Relaxed point defects in TeO2F2 (P21/c)

Each is one defect in a periodic cell, named by the atoms that it adds and removes. Nearby atoms may have rearranged, and its site needn't be the most stable one. Unless it was free, the lattice is the bulk crystal's, which may come from another functional.

One F vacancy (F63O64Te32, charge +1), loosely relaxed in r2SCAN+rVV10:
159
Lattice="9.0225 -9.5806 4.1491 -9.0225 -9.5806 -4.1491 -4.2469 0 -13.3638" pbc="T T T"
F -7.305 -12.663 -14.535
F -7.301 -7.871 -14.532
O -8.71 -10.457 -14.273
O -10.006 -8.069 -14.308
O -8.717 -5.667 -14.276
F -11.41 -10.259 -14.054
Te -9.951 -9.576 -13.132
F -2.796 -13.687 -12.458
F -2.8 -8.882 -12.463
F -2.8 -4.076 -12.47
O -4.22 -1.472 -12.262
O -4.198 -15.895 -12.212
O -5.495 -13.493 -12.22
O -4.207 -11.089 -12.201
F -8.495 -8.882 -12.225
O -5.496 -8.691 -12.226
O -4.204 -6.288 -12.201
O -5.49 -3.874 -12.241
F -6.904 -11.283 -11.96
O -9.907 -11.088 -11.97
F -6.902 -6.48 -11.966
Te -5.436 -16.735 -11.054
Te -5.445 -11.969 -11.06
Te -5.448 -7.178 -11.066
F 1.693 -12.668 -10.397
F 1.711 -7.872 -10.392
F -3.963 -17.488 -10.228
O -1.002 -12.86 -10.159
F -3.993 -12.663 -10.153
O -0.992 -8.063 -10.16
F -3.997 -7.867 -10.153
O -0.984 -3.271 -10.155
F -3.967 -3.051 -10.189
O 0.286 -10.465 -10.14
O 0.305 -5.671 -10.131
O -5.371 -15.245 -9.891
F -2.396 -15.066 -9.894
O -6.686 -12.854 -9.917
O -5.401 -10.46 -9.883
F -2.409 -10.267 -9.9
O -6.693 -8.054 -9.915
O -5.398 -5.659 -9.902
F -2.394 -5.472 -9.899
F -8.105 -10.261 -9.644
Te -0.94 -14.368 -8.988
Te -0.949 -9.578 -8.997
Te -0.935 -4.785 -8.991
Te -6.635 -14.369 -8.761
Te -6.641 -9.566 -8.76
F 0.519 -13.672 -8.084
F 0.521 -8.893 -8.099
O 3.542 -8.727 -8.079
F 0.524 -4.098 -8.084
O -2.176 -18.274 -7.851
O -2.183 -8.693 -7.853
F -5.176 -4.086 -7.866
O -2.179 -3.902 -7.854
O -0.887 -15.879 -7.821
F -5.193 -13.668 -7.842
O -2.182 -13.485 -7.85
F 2.133 -11.267 -7.841
O -0.891 -11.088 -7.828
F -5.196 -8.878 -7.836
F 2.134 -6.508 -7.842
O -0.886 -6.299 -7.827
F -3.587 -16.074 -7.597
F -3.59 -11.279 -7.59
O -6.601 -11.07 -7.565
O -7.886 -8.691 -7.593
F -3.586 -6.488 -7.594
O -6.563 -6.302 -7.584
F -3.585 -1.698 -7.599
Te 3.562 -11.976 -6.902
Te -2.131 -16.761 -6.684
Te -2.131 -11.971 -6.685
Te -2.128 -7.18 -6.687
Te -2.132 -2.392 -6.687
Te -7.802 -7.169 -6.459
F -0.677 -17.454 -5.771
O 2.323 -12.852 -5.776
F -0.672 -12.662 -5.78
O 3.632 -10.455 -5.767
O 2.355 -8.072 -5.804
F -0.669 -7.873 -5.785
F -0.674 -3.081 -5.776
O -3.378 -3.276 -5.553
O -2.084 -15.251 -5.517
F 0.929 -15.068 -5.496
O -3.375 -12.852 -5.546
F -6.388 -12.624 -5.524
O -2.078 -10.458 -5.519
F 0.941 -10.263 -5.535
O -3.371 -8.063 -5.548
F -6.405 -7.899 -5.493
O -2.08 -5.668 -5.52
F 0.945 -5.484 -5.53
O -2.089 -0.88 -5.519
F -4.786 -15.052 -5.29
O -7.857 -10.41 -5.292
F -4.78 -10.264 -5.29
F -4.784 -5.485 -5.293
Te 2.388 -14.367 -4.607
Te 2.388 -9.578 -4.61
Te -3.328 -14.364 -4.383
Te -3.32 -9.575 -4.381
Te -3.328 -4.786 -4.386
F 3.851 -8.881 -3.727
F -1.868 -13.68 -3.473
O 1.148 -13.493 -3.466
O 2.437 -11.092 -3.454
F -1.865 -8.882 -3.472
O 1.145 -8.688 -3.488
O 2.433 -6.299 -3.454
F -1.874 -4.09 -3.475
O 1.133 -3.911 -3.478
F -0.274 -16.097 -3.176
O -3.282 -15.879 -3.218
O -4.571 -13.477 -3.245
F -0.26 -11.285 -3.221
O -3.276 -11.087 -3.217
O -4.569 -8.691 -3.246
F -0.264 -6.486 -3.22
O -3.276 -6.297 -3.217
F -0.274 -1.688 -3.2
F -5.979 -11.266 -2.977
F -5.984 -6.507 -2.981
Te 1.192 -11.97 -2.307
Te 1.188 -7.181 -2.312
Te 1.184 -2.411 -2.323
Te -4.515 -11.967 -2.076
Te -4.511 -7.179 -2.074
F 2.644 -12.667 -1.404
O 5.643 -8.063 -1.402
F 2.644 -7.869 -1.409
O -0.053 -12.859 -1.173
F 4.225 -10.265 -1.153
O -0.053 -8.059 -1.172
O 1.238 -5.656 -1.153
O -0.058 -3.252 -1.165
O -0.033 -17.628 -1.081
O 1.241 -15.266 -1.129
O 1.236 -10.457 -1.146
F -1.455 -15.071 -0.906
F -1.461 -10.267 -0.909
F -1.462 -5.46 -0.913
Te 5.682 -9.578 -0.243
Te -0.009 -14.358 -0.005
Te -0.007 -9.574 -0.005
Te 0 -4.788 -0.005
F 7.143 -8.892 0.673
O 4.441 -13.491 0.895
O 5.723 -11.093 0.921
O 4.447 -8.694 0.902
F 3.022 -11.287 1.153
F 3.037 -6.485 1.158
Te 4.479 -11.979 2.058
Te 4.492 -7.18 2.063
F 7.335 -10.314 3.102
Te 8.771 -9.662 3.998
